Relaxed surfaces of Zr3Sn (Cmcm)

Miller indices refer to the conventional cell with roughly a = 4.3 Å, b = 20.3 Å, c = 4.3 Å. A slab's termination, or an adsorbate's site, needn't be the most stable one. Unless it was free, the lattice is the bulk crystal's, which may come from another functional.

A (010) slab (4 Sn and 12 Zr atoms), relaxed in r2SCAN:
16
Lattice="4.2154 0 0 0 4.1829 0 0 0 33.7423" pbc="T T F"
Zr 1.054 0 7.912
Sn 3.162 2.091 7.962
Zr 3.162 0 10.359
Zr 1.054 2.091 10.366
Zr 3.162 2.091 12.759
Zr 1.054 0 12.878
Sn 1.054 2.091 15.085
Zr 3.162 0 15.715
Zr 1.054 2.091 18.027
Sn 3.162 0 18.657
Zr 3.162 2.091 20.864
Zr 1.054 0 20.983
Zr 3.162 0 23.377
Zr 1.054 2.091 23.383
Sn 1.054 0 25.78
Zr 3.162 2.091 25.83
